Relaxed crystal structures

Na3TcO5 (P4/nmm), relaxed in r2SCAN+rVV10:
{"group": "P4/nmm", "origin": 2, "cell": {"a": 7.349, "c": 4.875}, "sites": [["Tc", "2c", 0.25, 0.25, 0.3766], ["Na", "4d", 0, 0, 0], ["Na", "2b", 0.75, 0.25, 0.5], ["O", "2c", 0.25, 0.25, 0.7327], ["O", "8i", 0.25, 0.4883, 0.2719]]}

Li3TcO5 (C2/m), relaxed in r2SCAN+rVV10:
{"group": "C2/m", "cell": {"a": 7.756, "b": 7.793, "c": 6.767, "beta": 106.93}, "sites": [["Tc", "4i", 0.1887, 0, 0.2374], ["Li", "8j", 0.9116, 0.2496, 0.141], ["Li", "4i", 0.6737, 0, 0.1908], ["O", "4i", 0.9418, 0, 0.1778], ["O", "8j", 0.1686, 0.2295, 0.1695], ["O", "4i", 0.3921, 0, 0.1516], ["O", "4i", 0.2663, 0, 0.4985]]}

Li3NpO5 (C2/m), relaxed in r2SCAN+rVV10:
{"group": "C2/m", "cell": {"a": 8.351, "b": 8.195, "c": 6.702, "beta": 105.33}, "sites": [["Np", "4i", 0.1764, 0, 0.2041], ["Li", "8j", 0.9112, 0.2582, 0.1456], ["Li", "4i", 0.6647, 0, 0.2182], ["O", "4i", 0.9025, 0, 0.1242], ["O", "8j", 0.1668, 0.2377, 0.1744], ["O", "4i", 0.4129, 0, 0.1784], ["O", "4i", 0.2146, 0, 0.4915]]}

Li3NpO5 (Cmcm), relaxed in r2SCAN+rVV10:
{"group": "Cmcm", "cell": {"a": 4.329, "b": 12.489, "c": 8.127}, "sites": [["Np", "4c", 0, 0.3484, 0.25], ["O", "4c", 0, 0.496, 0.25], ["O", "4c", 0, 0.1915, 0.25], ["O", "4c", 0, 0.8386, 0.25], ["O", "8f", 0, 0.3364, 0.0092], ["Li", "8f", 0, 0.8289, 0.9893], ["Li", "4c", 0, 0.6513, 0.25]]}

Li3TcO5 (P21/m), relaxed in r2SCAN+rVV10:
{"group": "P2_1/m", "cell": {"a": 4.144, "b": 7.894, "c": 6.586, "beta": 113.19}, "sites": [["Tc", "2e", 0.4541, 0.25, 0.2025], ["O", "2e", 0.5316, 0.25, 0.4802], ["O", "2e", 0.1734, 0.25, 0.889], ["O", "2e", 0.8687, 0.25, 0.19], ["O", "4f", 0.3629, 0.0219, 0.1733], ["Li", "4f", 0.8729, 0.9826, 0.1566], ["Li", "2e", 0.3721, 0.75, 0.2081]]}

Li3TcO5 (P-1), relaxed in r2SCAN+rVV10:
{"group": "P-1", "cell": {"a": 5.488, "b": 6.113, "c": 6.751, "alpha": 75.89, "beta": 78.1, "gamma": 63.44}, "sites": [["Tc", "2i", 0.9062, 0.8275, 0.2303], ["O", "2i", 0.8706, 0.781, 0.4903], ["O", "2i", 0.0315, 0.0758, 0.1587], ["O", "2i", 0.5696, 0.0746, 0.1662], ["O", "2i", 0.263, 0.6074, 0.1667], ["O", "2i", 0.7972, 0.6112, 0.171], ["Li", "2i", 0.4188, 0.8469, 0.14], ["Li", "2i", 0.6649, 0.3623, 0.1464], ["Li", "2i", 0.1687, 0.3135, 0.1999]]}

Li3TcO5 (Pc), relaxed in r2SCAN+rVV10:
{"group": "Pn", "cell": {"a": 6.382, "b": 4.777, "c": 6.04, "beta": 90.4}, "sites": [["Tc", "2a", 0, 0.3251, 0], ["O", "2a", 0.0006, 0.6913, -0.0189], ["O", "2a", 0.2573, 0.226, 0.0927], ["O", "2a", 0.9046, 0.2563, 0.2746], ["O", "2a", 0.7364, 0.218, 0.909], ["O", "2a", 0.0729, 0.2166, 0.7202], ["Li", "2a", 0.185, 0.1957, 0.4168], ["Li", "2a", 0.582, 0.2066, 0.1732], ["Li", "2a", 0.7935, 0.1902, 0.5851]]}

Li3TcO5 (P1), relaxed in r2SCAN+rVV10:
{"group": "P1", "cell": {"a": 5.149, "b": 5.029, "c": 11.91, "alpha": 91.2, "beta": 87.55, "gamma": 120.25}, "sites": [["Tc", "1a", 0, 0, 0], ["Li", "1a", 0.3333, 0.6708, 0.0121], ["Li", "1a", 0.6609, 0.3275, 0.0122], ["O", "1a", 0.2743, -0.0073, 0.1], ["O", "1a", -0.0075, 0.3073, 0.102], ["O", "1a", 0.6825, 0.6871, 0.1016], ["O", "1a", 0.7001, -0.0006, 0.9266], ["O", "1a", -0.0042, 0.6885, 0.9151], ["O", "1a", 0.3067, 0.3058, 0.918], ["Li", "1a", 0.7034, -0.003, 0.2031], ["Li", "1a", -0.0437, 0.6203, 0.1874], ["Li", "1a", 0.3361, 0.3733, 0.1866], ["O", "1a", -0.0069, -0.0028, 0.3194], ["O", "1a", 0.6138, 0.3068, 0.3041], ["O", "1a", 0.3011, 0.6785, 0.31], ["Tc", "1a", 0.3027, -0.0028, 0.3673], ["O", "1a", 0.3188, 0.0161, 0.5093], ["Li", "1a", 0.3169, -0.0162, 0.7938], ["Li", "1a", 0.0284, 0.3973, 0.7972], ["Li", "1a", 0.6539, 0.6206, 0.8033], ["O", "1a", 1.0076, 0.0197, 0.7109], ["O", "1a", 0.3919, 0.6998, 0.7164], ["O", "1a", 0.6486, 0.2829, 0.7114], ["Tc", "1a", 0.7321, 0.0099, 0.6251], ["Li", "1a", 0.3721, 0.3708, 0.6201], ["O", "1a", 0.9424, 0.305, 0.5312], ["O", "1a", 0.6354, 0.7136, 0.5277]]}

Li3TcO5 (P-1), relaxed in r2SCAN+rVV10:
{"group": "P-1", "cell": {"a": 4.95, "b": 6.321, "c": 6.675, "alpha": 88.48, "beta": 106.57, "gamma": 122.07}, "sites": [["Tc", "2i", 0.2465, 0.6533, 0.2468], ["O", "2i", 0.2382, 0.9239, 0.1142], ["O", "2i", 0.695, 0.8386, 0.2856], ["O", "2i", -0.2156, 0.4601, 0.09], ["O", "2i", 0.2507, 0.748, 0.4878], ["O", "2i", 0.2302, 0.3674, 0.2805], ["Li", "2i", 0.2077, 0.0585, 0.3758], ["Li", "2i", 0.7254, 0.1457, 0.1836], ["Li", "2i", 0.261, 0.2498, 0.0031]]}

Hg3SiO5 (P21/m), relaxed in r2SCAN+rVV10:
{"group": "P2_1/m", "cell": {"a": 6.842, "b": 6.948, "c": 5.471, "beta": 84.17}, "sites": [["Hg", "2a", 0, 0, 0], ["Hg", "2b", 0.5, 0, 0], ["Hg", "2e", 0.2363, 0.25, 0.488], ["Si", "2e", 0.7256, 0.25, 0.5441], ["O", "2e", 0.1675, 0.25, 0.9045], ["O", "2e", 0.552, 0.25, 0.3639], ["O", "2e", 0.9347, 0.25, 0.3789], ["O", "4f", 0.2848, 0.5611, 0.2715]]}

Hg3SiO5 (P-1), relaxed in r2SCAN+rVV10:
{"group": "P-1", "cell": {"a": 8.086, "b": 7.273, "c": 4.841, "alpha": 90.62, "beta": 82.8, "gamma": 82.46}, "sites": [["Hg", "1a", 0, 0, 0], ["Hg", "1c", 0, 0.5, 0], ["Hg", "1d", 0.5, 0, 0], ["Hg", "1e", 0.5, 0.5, 0], ["Hg", "2i", 0.6859, 0.7329, 0.4265], ["Si", "2i", 0.2813, 0.7783, 0.4667], ["O", "2i", 0.9104, 0.7321, 0.2209], ["O", "2i", 0.4507, 0.7587, 0.6339], ["O", "2i", 0.1186, 0.7995, 0.6935], ["O", "2i", 0.2931, 0.5848, 0.2779], ["O", "2i", 0.2907, -0.0404, 0.264]]}

Cd3GeO5 (P4/nmm), relaxed in r2SCAN+rVV10:
{"group": "P4/nmm", "origin": 2, "cell": {"a": 6.883, "c": 5.119}, "sites": [["Cd", "2c", 0.25, 0.25, 0.4665], ["Cd", "4d", 0, 0, 0], ["Ge", "2b", 0.75, 0.25, 0.5], ["O", "2c", 0.25, 0.25, 0.8823], ["O", "8i", 0.25, 0.5514, 0.2867]]}
